Relaxed crystal structures

Ca2CuZn2P3 (P63/mmc), relaxed in r2SCANh:
{"group": "P6_3/mmc", "cell": {"a": 4.019, "c": 21.444}, "sites": [["Ca", "4e", 0, 0, 0.1588], ["Cu", "2c", "1/3", "2/3", 0.25], ["Zn", "4f", "1/3", "2/3", 0.5423], ["P", "2d", "1/3", "2/3", 0.75], ["P", "4f", "1/3", "2/3", 0.0751]]}

Cu4CdP10 (R3m), relaxed in r2SCAN:
{"group": "R3m", "cell": {"a": 7.376, "c": 17.796}, "sites": [["Cu", "3a", 0, 0, 0], ["Cu", "9b", 0.1481, 0.8519, 0.21], ["Cd", "3a", 0, 0, 0.4105], ["P", "3a", 0, 0, 0.8724], ["P", "9b", 0.1613, 0.8387, 0.8305], ["P", "9b", 0.1633, 0.8367, 0.7074], ["P", "9b", 0.1733, 0.8267, 0.3337]]}

CuIn3P2Te2 (Cmm2), relaxed in r2SCAN:
{"group": "Cmm2", "cell": {"a": 8.517, "b": 8.516, "c": 6.164}, "sites": [["Cu", "2a", 0, 0, 0], ["In", "2b", 0, 0.5, -0.0171], ["In", "4c", 0.25, 0.25, 0.4048], ["P", "4d", 0.2343, 0, 0.1773], ["Te", "4e", 0, 0.231, 0.7099]]}
